Relaxed structures: Fm-3m KBr(100) on Pnma SrZnO2(101)

4 cells of KBr(100) on 2 of SrZnO2(101), with [001] along [010]; the film is strained by +1.8% and −2.9% in the plane and +0.4% along its normal. The learned potential PET-MAD placed the film on the substrate, for up to three pairs of terminations. DFT then relaxed up to 6 Å on each side of the interface, with the rest of the substrate held and the rest of the film rigid, and the same atoms of each slab alone.

The interface (24 Br, 24 K, 64 O, 32 Sr and 32 Zn atoms), relaxed in r2SCAN+rVV10:
176
Lattice="6.6658 0 0 0 12.7135 0 0 0 51.2" pbc="T T F"
Zn 2.499 7.335 6.585
Zn 5.832 7.335 6.585
O 0.833 8.261 6.968
O 4.165 8.261 6.968
Sr 2.501 0.733 7.122
Sr 5.834 0.733 7.122
O 2.498 5.578 7.147
O 5.83 5.578 7.147
O 0.834 2.609 7.464
O 4.167 2.609 7.464
O 0.833 11.755 7.487
O 4.166 11.755 7.487
Zn 2.501 3.741 7.558
Zn 5.833 3.741 7.558
Sr 2.499 9.907 8.116
Sr 5.832 9.907 8.116
Sr 0.833 6.048 8.932
Sr 4.165 6.048 8.932
Zn 0.834 12.215 9.446
Zn 4.167 12.215 9.446
O 2.5 0.562 9.641
O 5.833 0.562 9.641
O 2.498 4.25 9.618
O 5.83 4.25 9.618
O 2.5 7.744 9.969
O 5.833 7.744 9.969
O 0.832 10.414 10.105
O 4.165 10.414 10.105
Sr 0.833 2.432 10.205
Sr 4.165 2.432 10.205
Zn 0.834 8.497 10.692
Zn 4.167 8.497 10.692
Zn 2.5 4.743 11.49
Zn 5.833 4.743 11.49
Sr 2.5 10.814 12.016
Sr 5.833 10.814 12.016
O 2.5 2.812 12.098
O 5.833 2.812 12.098
O 0.833 5.503 12.238
O 4.166 5.503 12.238
O 0.833 8.905 12.614
O 4.166 8.905 12.614
O 0.833 12.672 12.654
O 4.166 12.672 12.654
Zn 2.5 1.01 12.832
Zn 5.833 1.01 12.832
Sr 2.5 7.107 13.372
Sr 5.833 7.107 13.372
Sr 0.833 3.444 13.996
Sr 4.166 3.444 13.996
Zn 0.833 9.541 14.536
Zn 4.166 9.541 14.536
O 2.5 10.593 14.714
O 5.833 10.593 14.714
O 2.5 1.647 14.754
O 5.833 1.647 14.754
O 2.5 5.049 15.13
O 5.833 5.049 15.13
O 0.833 7.739 15.27
O 4.166 7.739 15.27
Sr 0.833 12.451 15.352
Sr 4.166 12.451 15.352
Zn 0.833 5.808 15.879
Zn 4.166 5.808 15.879
Zn 2.5 2.105 16.645
Zn 5.833 2.105 16.645
Sr 2.5 8.176 17.172
Sr 5.833 8.176 17.172
O 2.5 0.174 17.253
O 5.833 0.174 17.253
O 0.833 2.865 17.393
O 4.166 2.865 17.393
O 0.833 6.267 17.769
O 4.166 6.267 17.769
O 0.833 10.034 17.809
O 4.166 10.034 17.809
Zn 2.5 11.086 17.988
Zn 5.833 11.086 17.988
Sr 2.5 4.469 18.527
Sr 5.833 4.469 18.527
Sr 0.833 0.806 19.152
Sr 4.166 0.806 19.152
Zn 0.833 6.903 19.691
Zn 4.166 6.903 19.691
O 2.5 7.955 19.87
O 5.833 7.955 19.87
O 2.5 11.722 19.91
O 5.833 11.722 19.91
O 2.5 2.411 20.285
O 5.833 2.411 20.285
O 0.833 5.101 20.425
O 4.166 5.101 20.425
Sr 0.833 9.813 20.507
Sr 4.166 9.813 20.507
Zn 0.836 3.174 21.03
Zn 4.165 3.175 21.02
Zn 2.496 12.171 21.802
Zn 5.835 12.155 21.816
Sr 2.504 5.519 22.298
Sr 5.84 5.52 22.304
O 2.498 10.246 22.394
O 5.834 10.224 22.44
O 4.16 0.202 22.543
O 0.84 0.192 22.565
O 0.868 3.641 22.929
O 4.143 3.658 22.9
O 0.841 7.375 22.91
O 4.182 7.373 22.916
Zn 2.513 8.443 23.088
Zn 5.844 8.427 23.147
Sr 5.838 1.834 23.616
Sr 2.507 1.867 23.645
Sr 0.836 10.767 24.34
Sr 4.167 10.805 24.322
Zn 0.819 4.184 24.905
Zn 4.209 4.24 24.855
O 5.859 5.344 24.892
O 2.514 8.958 25.001
O 2.515 5.295 25.172
O 5.863 8.941 25.151
O 5.759 12.501 25.349
O 4.259 2.437 25.438
O 0.828 2.358 25.533
Sr 0.88 7.203 25.458
Sr 4.183 7.246 25.472
O 2.495 12.362 25.594
Zn 0.795 0.525 26.037
Zn 4.114 0.677 26.037
K 6.087 2.658 27.806
K 2.731 4.725 27.953
Br 6.106 5.829 28.158
K 2.944 11.26 28.167
Br 2.768 8.055 28.267
K 6.129 8.995 28.267
Br 3.123 1.63 28.442
Br 6.549 12.098 28.4
Br 2.927 5.199 31.395
K 6.259 5.393 31.434
K 2.993 2.021 31.544
Br 6.328 2.249 31.452
K 2.926 8.359 31.513
Br 6.263 8.593 31.483
Br 3.028 11.52 31.494
K 6.354 11.799 31.553
Br 2.972 2.125 34.76
K 6.305 2.125 34.76
K 2.972 5.303 34.76
Br 6.305 5.303 34.76
Br 2.972 8.481 34.76
K 6.305 8.481 34.76
K 2.972 11.66 34.76
Br 6.305 11.66 34.76
K 2.972 2.125 38.045
Br 6.305 2.125 38.045
Br 2.972 5.303 38.045
K 6.305 5.303 38.045
K 2.972 8.481 38.045
Br 6.305 8.481 38.045
Br 2.972 11.66 38.045
K 6.305 11.66 38.045
Br 2.967 2.125 41.325
K 6.318 2.132 41.334
K 2.985 5.311 41.334
Br 6.3 5.303 41.325
Br 2.967 8.481 41.325
K 6.318 8.489 41.334
K 2.985 11.667 41.334
Br 6.3 11.66 41.325
K 2.974 2.124 44.598
Br 6.306 2.123 44.614
Br 2.974 5.302 44.614
K 6.307 5.303 44.598
K 2.974 8.481 44.598
Br 6.306 8.48 44.614
Br 2.974 11.658 44.614
K 6.307 11.659 44.598

The strained slab of Fm-3m KBr(100) alone (24 Br and 24 K atoms), relaxed in r2SCAN+rVV10:
48
Lattice="6.6658 0 0 0 12.7135 0 0 0 30.24" pbc="T T F"
Br 3.021 2.134 6.914
K 6.357 2.136 6.94
K 3.021 5.308 6.935
Br 6.35 5.317 6.913
Br 3.014 8.49 6.91
K 6.347 8.495 6.945
K 3.008 11.668 6.938
Br 6.341 11.673 6.908
K 2.997 2.135 10.195
Br 6.324 2.137 10.205
Br 2.989 5.313 10.202
K 6.327 5.308 10.196
K 2.998 8.48 10.191
Br 6.325 8.489 10.206
Br 2.986 11.667 10.198
K 6.322 11.668 10.191
Br 2.989 2.128 13.477
K 6.322 2.128 13.477
K 2.989 5.307 13.477
Br 6.322 5.307 13.477
Br 2.989 8.485 13.477
K 6.322 8.485 13.477
K 2.989 11.663 13.477
Br 6.322 11.663 13.477
K 2.989 2.128 16.763
Br 6.322 2.128 16.763
Br 2.989 5.307 16.763
K 6.322 5.307 16.763
K 2.989 8.485 16.763
Br 6.322 8.485 16.763
Br 2.989 11.663 16.763
K 6.322 11.663 16.763
Br 2.983 2.128 20.043
Br 6.316 5.307 20.043
Br 2.983 8.485 20.043
Br 6.316 11.663 20.043
K 6.334 2.136 20.052
K 3.001 5.314 20.052
K 6.334 8.492 20.052
K 3.001 11.671 20.052
K 2.991 2.128 23.316
Br 6.323 2.127 23.332
Br 2.99 5.305 23.332
K 6.324 5.306 23.316
K 2.991 8.485 23.316
Br 6.323 8.483 23.332
Br 2.99 11.662 23.332
K 6.324 11.663 23.316

The interface (24 Br, 24 K, 64 O, 32 Sr and 32 Zn atoms), relaxed in r2SCAN+rVV10:
176
Lattice="6.6658 0 0 0 12.7135 0 0 0 51.2" pbc="T T F"
Sr 0.834 8.679 6.574
Sr 4.166 8.679 6.574
Zn 0.835 2.182 6.722
Zn 4.168 2.182 6.722
O 2.501 3.225 6.746
O 5.834 3.225 6.746
O 2.498 6.949 6.782
O 5.832 6.949 6.782
Sr 0.833 5.063 7.323
Sr 4.166 5.063 7.323
O 2.498 10.3 7.306
O 5.831 10.3 7.306
O 0.831 0.495 7.429
O 4.163 0.495 7.429
Zn 0.832 11.342 7.723
Zn 4.165 11.342 7.723
Zn 2.499 7.295 8.725
Zn 5.832 7.295 8.725
Sr 2.498 0.746 9.216
Sr 5.831 0.746 9.216
O 2.497 5.438 9.27
O 5.83 5.438 9.27
O 0.833 8.13 9.308
O 4.166 8.13 9.308
O 0.834 2.646 9.844
O 4.167 2.646 9.844
O 0.832 11.559 9.76
O 4.165 11.559 9.76
Zn 2.501 3.643 9.98
Zn 5.834 3.643 9.98
Sr 2.499 9.82 10.431
Sr 5.832 9.82 10.431
Sr 0.833 6.057 11.185
Sr 4.166 6.057 11.185
Zn 0.833 12.179 11.683
Zn 4.166 12.179 11.683
O 2.5 0.517 11.861
O 5.833 0.517 11.861
O 2.5 4.284 11.902
O 5.833 4.284 11.902
O 2.5 7.686 12.277
O 5.833 7.686 12.277
O 0.833 10.377 12.417
O 4.166 10.377 12.417
Sr 0.833 2.375 12.499
Sr 4.166 2.375 12.499
Zn 0.833 8.446 13.026
Zn 4.166 8.446 13.026
Zn 2.5 4.743 13.792
Zn 5.833 4.743 13.792
Sr 2.5 10.814 14.319
Sr 5.833 10.814 14.319
O 2.5 2.812 14.401
O 5.833 2.812 14.401
O 0.833 5.503 14.541
O 4.166 5.503 14.541
O 0.833 8.905 14.917
O 4.166 8.905 14.917
O 0.833 12.672 14.957
O 4.166 12.672 14.957
Zn 2.5 1.01 15.135
Zn 5.833 1.01 15.135
Sr 2.5 7.107 15.675
Sr 5.833 7.107 15.675
Sr 0.833 3.444 16.299
Sr 4.166 3.444 16.299
Zn 0.833 9.541 16.839
Zn 4.166 9.541 16.839
O 2.5 10.593 17.017
O 5.833 10.593 17.017
O 2.5 1.647 17.057
O 5.833 1.647 17.057
O 2.5 5.049 17.433
O 5.833 5.049 17.433
O 0.833 7.739 17.573
O 4.166 7.739 17.573
Sr 0.833 12.451 17.655
Sr 4.166 12.451 17.655
Zn 0.833 5.808 18.181
Zn 4.166 5.808 18.181
Zn 2.5 2.105 18.948
Zn 5.833 2.105 18.948
Sr 2.5 8.176 19.474
Sr 5.833 8.176 19.474
O 2.5 0.174 19.556
O 5.833 0.174 19.556
O 0.833 2.865 19.696
O 4.166 2.865 19.696
O 0.833 6.267 20.072
O 4.166 6.267 20.072
O 0.833 10.034 20.112
O 4.166 10.034 20.112
Zn 2.5 11.086 20.29
Zn 5.833 11.086 20.29
Sr 2.501 4.473 20.79
Sr 5.835 4.474 20.78
Sr 0.837 0.759 21.539
Sr 4.169 0.777 21.485
Zn 0.841 6.904 21.988
Zn 4.16 6.918 21.984
O 2.498 7.947 22.213
O 5.835 7.931 22.161
O 2.512 11.676 22.206
O 5.826 11.685 22.199
O 2.516 2.436 22.601
O 5.831 2.446 22.601
O 0.849 5.103 22.716
O 4.16 5.129 22.697
Sr 4.176 9.84 22.745
Sr 0.822 9.796 22.803
Zn 0.845 3.199 23.277
Zn 4.169 3.246 23.251
Zn 2.464 12.016 24.148
Zn 5.883 12.029 24.14
O 0.844 0.391 24.423
Sr 5.849 5.508 24.523
O 4.177 0.251 24.699
Sr 2.473 5.44 24.675
O 2.558 10.152 24.695
O 5.784 10.159 24.662
Zn 2.533 8.336 25.048
O 0.811 7.439 25.106
O 0.846 3.581 25.224
O 4.184 3.654 25.169
O 4.162 7.284 25.17
Zn 5.775 8.404 25.271
Sr 2.538 1.87 25.533
Sr 5.839 1.891 25.525
K 4.227 11.235 26.693
Br 1.099 12.562 27.775
K 1.318 9.12 28.024
K 4.582 5.61 28.081
Br 1.35 5.862 28.153
Br 4.372 2.294 28.305
Br 4.811 8.707 28.276
K 1.035 2.857 28.633
K 1.276 12.157 31.337
Br 4.668 5.688 31.407
Br 1.355 8.996 31.389
K 1.334 5.849 31.475
K 4.684 8.932 31.471
Br 4.612 12.083 31.503
K 4.572 2.498 31.564
Br 1.252 2.638 31.651
K 1.302 2.585 34.764
Br 4.635 2.585 34.764
Br 1.302 5.764 34.764
K 4.635 5.764 34.764
K 1.302 8.942 34.764
Br 4.635 8.942 34.764
Br 1.302 12.12 34.764
K 4.635 12.12 34.764
Br 1.302 2.585 38.05
K 4.635 2.585 38.05
K 1.302 5.764 38.05
Br 4.635 5.764 38.05
Br 1.302 8.942 38.05
K 4.635 8.942 38.05
K 1.302 12.12 38.05
Br 4.635 12.12 38.05
K 1.315 2.593 41.339
Br 4.63 2.585 41.33
Br 1.297 5.763 41.33
K 4.648 5.771 41.339
K 1.315 8.95 41.339
Br 4.63 8.942 41.33
Br 1.297 12.12 41.33
K 4.648 12.128 41.339
Br 1.304 2.584 44.619
K 4.637 2.585 44.603
K 1.304 5.763 44.603
Br 4.636 5.762 44.619
Br 1.304 8.94 44.619
K 4.637 8.941 44.603
K 1.304 12.12 44.603
Br 4.636 12.119 44.619
